Relaxed surfaces of FeNiAs (P4/nmm)

Miller indices refer to the conventional cell with roughly a = 3.6 Å, c = 5.7 Å. A slab's termination, or an adsorbate's site, needn't be the most stable one. Unless it was free, the lattice is the bulk crystal's, which may come from another functional.

A (001) slab (4 As, 4 Fe and 4 Ni atoms), relaxed in PBEsol with the first 4 atoms held:
12
Lattice="3.5566 0 0 0 3.5566 0 0 0 23.6546" pbc="T T F"
As 2.667 2.667 10.534
Ni 0.889 0.889 10.803
Ni 2.667 2.667 12.852
As 0.889 0.889 13.12
As 0.889 0.889 7.219
Ni 2.667 2.667 7.228
Fe 2.667 0.889 8.931
Fe 0.889 2.667 8.931
Fe 2.667 0.889 14.723
Fe 0.889 2.667 14.723
Ni 0.889 0.889 16.427
As 2.667 2.667 16.436
